Relaxed structures: R-3 TiNb3O6(10-11) on Fm-3m AgCl(110)

1 cell of TiNb3O6(10-11) on 2 of AgCl(110), with [01-1-1] along [1-1-2]; the film is strained by +3.6% and −1.6% in the plane and −0.5% along its normal. The learned potential PET-MAD placed the film on the substrate, for up to three pairs of terminations. DFT then relaxed up to 6 Å on each side of the interface, with the rest of the substrate held and the rest of the film rigid, and the same atoms of each slab alone.

The interface (24 Ag, 24 Cl, 24 Nb, 48 O and 8 Ti atoms), relaxed in r2SCAN+rVV10:
128
Lattice="3.8906 5.5021 0 -3.8906 5.5021 0 0 0 60.48" pbc="T T F"
Cl -1.937 5.523 6.907
Cl 1.954 5.523 6.907
Ag -1.95 2.767 7.229
Ag 1.941 2.767 7.229
Ag 0.01 0.017 8.798
Ag 0.01 5.519 8.798
Cl -0.003 2.77 9.028
Cl -0.003 8.272 9.028
Cl -1.937 5.508 10.882
Cl 1.954 5.508 10.882
Ag 1.94 2.75 10.971
Ag 1.94 8.252 10.971
Ag 0 0 12.871
Cl 0 2.751 12.871
Ag 0 5.502 12.871
Cl 0 8.253 12.871
Ag -1.945 2.751 14.816
Ag 1.945 2.751 14.816
Cl -1.945 5.502 14.816
Cl 1.945 5.502 14.816
Ag 0 0 16.762
Cl 0 2.751 16.762
Ag 0 5.502 16.762
Cl 0 8.253 16.762
Ag -1.945 2.751 18.707
Ag 1.945 2.751 18.707
Cl -1.945 5.502 18.707
Cl 1.945 5.502 18.707
Ag 0 0 20.652
Cl 0 2.751 20.652
Ag 0 5.502 20.652
Cl 0 8.253 20.652
Ag -1.945 2.751 22.597
Ag 1.945 2.751 22.597
Cl -1.945 5.502 22.597
Cl 1.945 5.502 22.597
Ag -0.051 5.509 24.508
Cl -0.015 8.318 24.51
Cl 0.037 2.719 24.556
Ag -3.793 5.527 24.614
Ag -1.952 2.912 26.342
Cl 1.914 5.517 26.353
Ag -1.833 8.343 26.623
Cl -1.723 5.639 26.691
Cl -0.052 2.455 28.284
Ag 3.597 5.454 28.45
Cl 0.299 8.542 28.424
Ag 0.104 5.883 28.538
O 1.547 4.776 29.927
O -1.75 7.14 30.432
Nb 0.634 3.122 30.683
O -1.055 4.324 30.916
Ti -2.509 5.471 31.105
O -0.249 1.273 31.337
O 0.1 9.607 31.503
Nb 2.205 5.135 31.759
Nb -0.955 7.965 32.16
O 0.675 6.441 32.321
O -2.008 6.087 32.827
Nb -0.322 4.619 32.89
Nb 0.326 1.936 33.272
O -1.413 2.997 33.577
O 2.81 5.791 33.78
O -0.256 8.218 34.119
Ti 1.296 7.146 34.189
Nb 1.996 3.935 34.334
O 0.37 5.283 34.707
O 0.969 2.288 35.169
O 1.661 7.227 36.028
O 2.252 4.226 36.506
Nb 0.627 5.59 36.865
Ti 1.313 2.354 37.012
O -1.042 6.784 37.078
O -0.199 3.753 37.441
O 0.117 1.024 37.631
Nb 2.243 7.608 37.947
Nb 2.95 4.896 38.322
O 0.706 8.908 38.464
O 1.927 3.07 38.887
Nb -0.319 7.078 39.026
Nb 0.384 4.364 39.403
O -1.382 5.443 39.719
O -1.061 2.719 39.906
Ti -2.576 4.121 40.336
O 3.663 5.188 40.271
Nb 1.997 6.386 40.484
O 0.383 7.743 40.847
O 0.969 4.745 41.319
O -2.23 4.182 42.178
O 2.252 6.684 42.656
Nb 0.627 8.047 43.015
Ti 1.313 4.811 43.162
O -1.042 9.241 43.228
O -0.199 6.21 43.591
O 0.117 3.481 43.781
Nb -1.647 4.563 44.098
Nb -0.941 1.851 44.472
O -3.185 5.863 44.614
O 1.927 5.527 45.037
Nb -0.319 9.535 45.176
Nb 0.384 6.821 45.553
O -1.382 7.9 45.869
O -1.061 5.176 46.056
O -0.228 2.143 46.421
Ti -2.576 6.578 46.486
Nb -1.894 3.341 46.634
O 0.383 10.201 46.997
O 0.969 7.202 47.469
O -2.23 6.64 48.328
O -1.625 3.646 48.795
Nb -3.256 4.992 49.184
Ti 1.342 7.296 49.307
O 2.892 6.22 49.417
O -0.164 8.654 49.749
O 0.18 5.935 49.918
Nb -1.57 6.972 50.225
Nb -0.928 4.329 50.598
O 0.739 2.817 50.662
O 1.976 8.001 51.201
Nb -0.279 0.953 51.354
Nb 0.458 9.274 51.808
O 2.566 4.804 52.074
O -0.963 7.658 52.197
Ti 1.251 3.404 52.361
O -0.142 4.64 52.56
Nb -1.857 5.795 52.792
O 0.545 1.786 53.116
O -2.778 4.268 53.563

The strained slab of R-3 TiNb3O6(10-11) alone (24 Nb, 48 O and 8 Ti atoms), relaxed in r2SCAN+rVV10:
80
Lattice="3.8906 5.5021 0 -3.8906 5.5021 0 0 0 38.4" pbc="T T F"
O 1.564 4.67 7.394
O -1.784 7.155 7.869
Nb 0.63 3.149 8.153
O -1.07 4.319 8.388
Ti -2.506 5.497 8.584
O -0.25 1.253 8.778
O 0.101 9.602 8.894
Nb 2.203 5.133 9.173
Nb -0.952 7.965 9.605
O 0.686 6.447 9.766
Nb -0.301 4.622 10.344
O -1.996 6.089 10.286
Nb 0.333 1.943 10.733
O -1.4 3.004 11.035
O 2.828 5.801 11.234
O -0.24 8.227 11.549
Ti 1.318 7.146 11.637
Nb 2.016 3.945 11.778
O 0.388 5.288 12.159
O 0.988 2.296 12.618
O 1.679 7.236 13.477
O 2.27 4.235 13.955
Nb 0.645 5.598 14.314
Ti 1.331 2.362 14.461
O -1.023 6.792 14.527
O -0.18 3.761 14.89
O 0.135 1.032 15.08
Nb 2.262 7.616 15.396
Nb 2.968 4.904 15.771
O 0.725 8.917 15.913
O 1.946 3.078 16.336
Nb -0.3 7.086 16.475
Nb 0.402 4.372 16.852
O -1.363 5.451 17.168
O -1.043 2.728 17.355
O -0.209 10.698 17.72
Ti -2.558 4.129 17.785
Nb 2.016 6.394 17.933
O 0.402 7.752 18.296
O 0.988 4.754 18.768
O -2.211 4.191 19.627
O 2.27 6.692 20.105
Nb 0.645 8.055 20.464
Ti 1.331 4.819 20.611
O -1.023 9.249 20.677
O -0.18 6.218 21.04
O 0.135 3.489 21.23
Nb -1.629 4.572 21.547
Nb -0.922 1.86 21.921
O -3.166 5.872 22.063
O 1.946 5.535 22.486
Nb -0.3 9.543 22.625
Nb 0.402 6.829 23.002
O -1.363 7.908 23.318
O -1.043 5.185 23.505
O -0.209 2.151 23.87
Ti -2.558 6.586 23.935
Nb -1.875 3.35 24.083
O 0.402 10.209 24.446
O 0.988 7.211 24.918
O -2.211 6.648 25.777
O -1.606 3.654 26.244
Nb -3.237 5.001 26.633
Ti 1.36 7.305 26.756
O 2.911 6.228 26.866
O -0.145 8.663 27.198
O 0.199 5.943 27.366
Nb -1.552 6.981 27.674
Nb -0.909 4.337 28.047
O 0.757 2.825 28.111
O 1.994 8.009 28.65
Nb -0.261 0.962 28.803
Nb 0.476 9.283 29.257
O 2.584 4.813 29.523
O -0.945 7.666 29.646
Ti 1.269 3.413 29.81
O -0.123 4.648 30.009
Nb -1.838 5.803 30.241
O 0.564 1.794 30.565
O -2.759 4.276 31.012
